Relaxed structures: R-3m RbLuS2(0001) on F-43m GaP(111)A

4 cells of RbLuS2(0001) on 4 of GaP(111)A, with [11-20] along [10-1]; the film is strained by −2.7% and −2.7% in the plane and +1.9% along its normal. The learned potential PET-MAD placed the film on the substrate, for up to three pairs of terminations. DFT then relaxed up to 6 Å on each side of the interface, with the rest of the substrate held and the rest of the film rigid, and the same atoms of each slab alone.

The interface (32 Ga, 12 Lu, 32 P, 12 Rb and 24 S atoms), relaxed in r2SCAN+rVV10:
112
Lattice="7.6854 0 0 3.8427 6.6558 0 0 0 64" pbc="T T F"
Ga 1.923 3.33 7.534
P 5.766 1.111 8.509
P 1.926 1.244 8.698
P 3.729 4.374 8.699
P 7.8 4.372 8.698
Ga 5.764 5.55 9.036
Ga 3.981 2.145 9.564
Ga 7.555 2.142 9.561
Ga 9.608 5.703 9.563
P 5.77 5.548 11.601
P 3.853 2.216 11.889
P 7.681 2.215 11.888
P 9.611 5.558 11.888
Ga 1.923 3.331 12.599
Ga 5.767 3.366 12.583
Ga 3.88 6.639 12.585
Ga 7.657 6.64 12.585
P 0 0 14.952
P 3.843 0 14.952
P 1.921 3.328 14.952
P 5.764 3.328 14.952
Ga 1.921 1.109 15.736
Ga 5.764 1.109 15.736
Ga 3.843 4.437 15.736
Ga 7.685 4.437 15.736
P 1.921 1.109 18.089
P 5.764 1.109 18.089
P 3.843 4.437 18.089
P 7.685 4.437 18.089
Ga 3.843 2.219 18.874
Ga 7.685 2.219 18.874
Ga 5.764 5.546 18.874
Ga 9.607 5.546 18.874
P 3.843 2.219 21.227
P 7.685 2.219 21.227
P 5.764 5.546 21.227
P 9.607 5.546 21.227
Ga 0 0 22.011
Ga 3.843 0 22.011
Ga 1.921 3.328 22.011
Ga 5.764 3.328 22.011
P 0 0 24.364
P 3.843 0 24.364
P 1.921 3.328 24.364
P 5.764 3.328 24.364
Ga 1.921 1.109 25.149
Ga 5.764 1.109 25.149
Ga 3.843 4.437 25.149
Ga 7.685 4.437 25.149
P 1.917 1.105 27.512
P 5.776 1.107 27.512
P 3.847 4.438 27.503
P 7.687 4.431 27.524
Ga 3.848 2.215 28.256
Ga 7.69 2.206 28.348
Ga 5.758 5.548 28.322
Ga 9.621 5.55 28.313
P 3.849 2.217 30.687
P 5.552 5.678 30.716
P 9.83 5.68 30.705
Ga 7.691 6.479 30.728
P 7.693 2.011 30.762
Ga 5.897 3.43 30.841
Ga 9.485 3.432 30.842
Rb 1.999 0.775 33.844
Rb 5.932 0.756 33.834
S 3.972 1.877 35.99
S 7.812 1.883 36.01
S 5.89 5.188 35.986
S 9.738 5.185 35.988
Lu 7.814 6.291 37.45
Lu 2.053 2.994 37.456
Lu 5.888 2.995 37.455
Lu 3.97 6.29 37.46
S 2.051 0.763 38.949
S 5.889 0.763 38.948
S 3.97 4.083 38.959
S 7.813 4.084 38.955
Rb 3.97 1.869 41.321
Rb 7.813 1.869 41.321
Rb 5.892 5.197 41.321
Rb 9.734 5.197 41.321
S 2.048 2.979 43.713
S 5.89 2.979 43.713
S 3.969 6.307 43.713
S 7.812 6.307 43.713
Lu 2.049 0.759 45.195
Lu 5.891 0.759 45.195
Lu 3.97 4.087 45.195
Lu 7.813 4.087 45.195
S 3.97 1.868 46.677
S 7.813 1.868 46.677
S 5.891 5.196 46.677
S 9.734 5.196 46.677
Rb 2.049 2.978 49.066
Rb 5.892 2.978 49.066
Rb 3.97 6.306 49.066
Rb 7.813 6.306 49.066
S 2.047 0.757 51.403
S 5.889 0.757 51.403
S 3.968 4.093 51.397
S 7.81 4.093 51.397
Lu 3.966 1.886 52.898
Lu 7.809 1.886 52.898
Lu 5.887 5.186 52.901
Lu 9.73 5.186 52.901
S 2.048 2.992 54.387
S 5.89 2.992 54.387
S 3.967 6.294 54.386
S 7.81 6.294 54.386
Rb 2.048 0.773 56.487
Rb 5.891 0.773 56.487

The strained slab of R-3m RbLuS2(0001) alone (12 Lu, 12 Rb and 24 S atoms), relaxed in r2SCAN+rVV10:
48
Lattice="7.6854 0 0 3.8427 6.6558 0 0 0 35.84" pbc="T T F"
Rb 2.061 0.757 6.667
Rb 5.904 0.757 6.667
S 3.982 1.884 8.717
S 7.825 1.884 8.717
S 5.903 5.183 8.708
S 9.746 5.183 8.708
Lu 2.061 2.998 10.195
Lu 5.903 2.998 10.195
Lu 3.982 6.288 10.194
Lu 7.825 6.288 10.194
S 2.061 0.765 11.666
S 5.903 0.765 11.666
S 3.982 4.083 11.677
S 7.825 4.083 11.677
Rb 3.982 1.871 14.048
Rb 7.825 1.871 14.048
Rb 5.904 5.199 14.048
Rb 9.746 5.199 14.048
S 2.06 2.981 16.441
S 5.902 2.981 16.441
S 3.981 6.309 16.441
S 7.824 6.309 16.441
Lu 2.061 0.761 17.923
Lu 5.903 0.761 17.923
Lu 3.982 4.089 17.923
Lu 7.825 4.089 17.923
S 3.982 1.871 19.405
S 7.825 1.871 19.405
S 5.903 5.199 19.405
S 9.746 5.199 19.405
Rb 2.061 2.98 21.794
Rb 5.904 2.98 21.794
Rb 3.982 6.308 21.794
Rb 7.825 6.308 21.794
S 2.059 0.759 24.131
S 5.901 0.759 24.131
S 3.979 4.096 24.125
S 7.822 4.096 24.125
Lu 3.978 1.889 25.626
Lu 7.821 1.889 25.626
Lu 5.899 5.188 25.629
Lu 9.742 5.188 25.629
S 2.059 2.994 27.115
S 5.902 2.994 27.115
S 3.979 6.297 27.114
S 7.822 6.297 27.114
Rb 2.06 0.776 29.215
Rb 5.903 0.776 29.215

The interface (32 Ga, 12 Lu, 32 P, 12 Rb and 24 S atoms), relaxed in r2SCAN+rVV10:
112
Lattice="7.6854 0 0 3.8427 6.6558 0 0 0 64" pbc="T T F"
P 1.968 1.134 7.273
P 5.723 1.132 7.272
P 3.847 4.384 7.269
Ga 7.689 1.789 8.288
Ga 3.846 2.219 8.268
Ga 5.399 5.758 8.284
Ga 9.983 5.757 8.287
P 3.846 2.219 10.627
P 7.688 2.243 10.608
P 5.787 5.536 10.607
P 9.59 5.536 10.606
Ga 0.003 0.001 11.398
Ga 3.846 0.019 11.393
Ga 1.941 3.321 11.394
Ga 5.75 3.321 11.394
P 0 0 13.755
P 3.843 0 13.755
P 1.921 3.328 13.755
P 5.764 3.328 13.755
Ga 1.921 1.109 14.54
Ga 5.764 1.109 14.54
Ga 3.843 4.437 14.54
Ga 7.685 4.437 14.54
P 1.921 1.109 16.893
P 5.764 1.109 16.893
P 3.843 4.437 16.893
P 7.685 4.437 16.893
Ga 3.843 2.219 17.677
Ga 7.685 2.219 17.677
Ga 5.764 5.546 17.677
Ga 9.607 5.546 17.677
P 3.843 2.219 20.03
P 7.685 2.219 20.03
P 5.764 5.546 20.03
P 9.607 5.546 20.03
Ga 0 0 20.815
Ga 3.843 0 20.815
Ga 1.921 3.328 20.815
Ga 5.764 3.328 20.815
P 0 0 23.168
P 3.843 0 23.168
P 1.921 3.328 23.168
P 5.764 3.328 23.168
Ga 1.921 1.109 23.952
Ga 5.764 1.109 23.952
Ga 3.843 4.437 23.952
Ga 7.685 4.437 23.952
P 1.92 1.054 26.331
P 5.762 1.107 26.288
P 3.895 4.467 26.327
P 7.63 4.467 26.326
Ga 3.827 2.23 27
Ga 7.698 2.23 27
Ga 9.605 5.523 26.993
Ga 5.763 5.549 27.392
P 3.865 2.216 29.345
P 7.661 2.216 29.346
P 9.605 5.567 29.337
Ga 1.921 3.328 29.61
P 5.764 5.549 30.005
Ga 4.06 0.134 30.423
Ga 7.465 0.133 30.424
Ga 5.763 3.078 30.459
P 5.764 1.095 31.964
Rb 3.871 5.606 34.127
Rb 7.711 5.59 34.128
S 3.868 1.153 36.309
S 7.72 1.156 36.311
S 5.792 4.471 36.31
S 9.636 4.471 36.302
Lu 1.952 0.053 37.772
Lu 5.794 0.056 37.764
Lu 3.872 3.352 37.759
Lu 7.716 3.353 37.76
S 1.952 2.267 39.27
S 5.795 2.265 39.267
S 3.871 5.579 39.263
S 7.72 5.58 39.264
Rb 3.875 1.151 41.633
Rb 7.717 1.151 41.633
Rb 5.796 4.479 41.633
Rb 9.639 4.479 41.633
S 1.952 0.04 44.026
S 5.795 0.04 44.026
S 3.873 3.368 44.026
S 7.716 3.368 44.026
Lu 1.953 2.26 45.508
Lu 5.796 2.26 45.508
Lu 3.875 5.588 45.508
Lu 7.717 5.588 45.508
S 3.874 1.151 46.99
S 7.717 1.151 46.99
S 5.796 4.479 46.99
S 9.639 4.479 46.99
Rb 1.953 0.041 49.379
Rb 5.796 0.041 49.379
Rb 3.875 3.369 49.379
Rb 7.717 3.369 49.379
S 1.951 2.254 51.71
S 5.793 2.254 51.71
S 3.872 5.591 51.716
S 7.715 5.591 51.716
Lu 3.87 1.161 53.214
Lu 7.713 1.161 53.214
Lu 5.792 4.461 53.211
Lu 9.634 4.461 53.211
S 1.95 0.053 54.699
S 5.793 0.053 54.699
S 3.873 3.355 54.7
S 7.716 3.355 54.7
Rb 3.874 5.574 56.8
Rb 7.717 5.574 56.8
